Relaxed surfaces of PrCuAl3 (I4mm)

Miller indices refer to the conventional cell with roughly a = 4.2 Å, c = 10.6 Å. A slab's termination, or an adsorbate's site, needn't be the most stable one. Unless it was free, the lattice is the bulk crystal's, which may come from another functional.

A (112) slab (18 Al, 6 Cu and 6 Pr atoms), relaxed in r2SCAN with the first 10 atoms held:
30
Lattice="5.9942 0 0 0 6.1027 0 0 0 29.7924" pbc="T T F"
Cu 0 0.454 13.002
Pr 2.997 1.686 13.696
Al 1.499 4.744 13.7
Al 4.496 4.744 13.7
Al 0 2.545 14.18
Cu 2.997 5.085 15.612
Pr 0 0.214 16.307
Al 1.499 3.272 16.311
Al 4.496 3.272 16.311
Al 2.997 1.073 16.791
Cu 0 3.261 8.124
Al 1.645 1.506 8.527
Al 4.349 1.506 8.527
Pr 2.997 4.574 8.497
Al 0 5.589 8.698
Cu 2.997 1.942 10.542
Al 1.448 0.114 11.031
Al 4.546 0.114 11.031
Pr 0 3.15 11.038
Al 2.997 4.083 11.582
Cu 0 3.533 18.236
Pr 2.997 4.774 18.856
Al 1.519 1.75 18.99
Al 4.476 1.75 18.99
Al 0 5.645 19.365
Cu 2.997 2.157 20.964
Al 1.422 0.3 21.513
Al 4.572 0.3 21.513
Pr 0 3.361 21.524
Al 2.997 4.334 22.045

A (110) slab (30 Al, 10 Cu and 10 Pr atoms), relaxed in r2SCAN:
50
Lattice="5.9942 0 0 0 10.6322 0 0 0 30.5455" pbc="T T F"
Al 1.49 2.727 7.97
Al 4.504 2.727 7.97
Al 2.997 0.866 9.022
Al 0 6.587 9.212
Cu 0 4.153 9.268
Pr 2.997 5.387 9.308
Pr 0 10.5 9.273
Cu 2.997 9.153 9.471
Al 1.519 2.648 10.691
Al 4.475 2.648 10.691
Al 1.492 7.913 10.896
Al 4.502 7.913 10.896
Al 0 1.019 12.216
Cu 2.997 3.857 12.239
Pr 2.997 10.605 12.25
Pr 0 5.257 12.288
Al 2.997 6.242 12.326
Cu 0 9.247 12.288
Al 1.506 2.652 13.776
Al 4.488 2.652 13.776
Al 1.495 7.957 13.783
Al 4.499 7.957 13.783
Pr 0 10.596 15.235
Al 2.997 0.97 15.258
Cu 0 3.889 15.277
Pr 2.997 5.28 15.31
Al 0 6.286 15.287
Cu 2.997 9.205 15.269
Al 1.502 2.641 16.762
Al 4.492 2.641 16.762
Al 1.491 7.968 16.769
Al 4.503 7.968 16.769
Al 0 0.926 18.219
Cu 2.997 3.931 18.257
Pr 0 5.289 18.296
Al 2.997 6.335 18.329
Cu 0 9.173 18.307
Pr 2.997 10.573 18.258
Al 1.505 2.597 19.65
Al 4.489 2.597 19.65
Al 1.478 7.964 19.854
Al 4.516 7.964 19.854
Cu 0 3.837 21.075
Pr 0 0.071 21.238
Al 2.997 1.271 21.333
Pr 2.997 5.184 21.272
Cu 2.997 9.469 21.278
Al 0 6.182 21.524
Al 1.507 8.043 22.575
Al 4.487 8.043 22.575

A (100) slab (18 Al, 6 Cu and 6 Pr atoms), relaxed in r2SCAN:
30
Lattice="4.2385 0 0 0 10.6322 0 0 0 26.1563" pbc="T T F"
Al 2.119 1.152 7.62
Al 0 2.728 7.782
Pr 2.119 5.268 7.794
Al 0 7.924 7.786
Cu 2.119 9.267 7.82
Pr 0 10.612 9.791
Al 2.119 2.648 9.887
Cu 0 3.915 9.914
Al 0 6.302 9.889
Al 2.119 7.94 9.862
Al 2.119 0.965 11.976
Al 0 2.645 12.028
Pr 2.119 5.285 12.04
Al 0 7.958 12.026
Cu 2.119 9.194 11.982
Al 2.119 2.642 14.13
Al 2.119 7.961 14.128
Pr 0 10.601 14.116
Cu 0 3.878 14.174
Al 0 6.281 14.181
Cu 2.119 9.231 16.243
Al 2.119 0.986 16.267
Al 0 2.624 16.294
Al 0 7.964 16.269
Pr 2.119 5.296 16.366
Cu 0 3.95 18.336
Al 2.119 2.608 18.371
Al 2.119 8.044 18.374
Pr 0 10.585 18.362
Al 0 6.468 18.537

A (103) slab (18 Al, 6 Cu and 6 Pr atoms), relaxed in r2SCAN with the first 10 atoms held:
30
Lattice="4.2385 0 0 -2.1193 8.2875 0 0 0 30.5137" pbc="T T F"
Al 0 3.494 13.218
Al 0 0.79 13.288
Pr 0 6.819 13.891
Cu 2.119 4.287 14.166
Al 2.119 1.868 14.577
Al 0 0.242 15.937
Al 2.119 5.826 16.007
Pr 0 3.568 16.61
Cu 2.119 1.035 16.885
Al 0 6.904 17.296
Al -0.003 7.423 7.808
Al 2.119 1.8 7.927
Pr 2.118 5.102 8.503
Cu 0 2.616 8.715
Al -0.002 0.167 9.111
Al 0.001 6.801 10.485
Al 0 4.095 10.575
Pr 2.118 1.798 11.194
Cu 2.12 7.558 11.444
Al 2.119 5.144 11.867
Al 2.12 5.288 18.649
Al 2.119 2.574 18.764
Pr 0.001 0.281 19.276
Cu 0.001 6.119 19.653
Al 0 3.684 19.974
Al 2.121 1.976 21.443
Al 0.001 7.557 21.613
Pr 2.119 5.26 21.95
Cu 0.002 2.847 22.219
Al 0 0.448 22.574
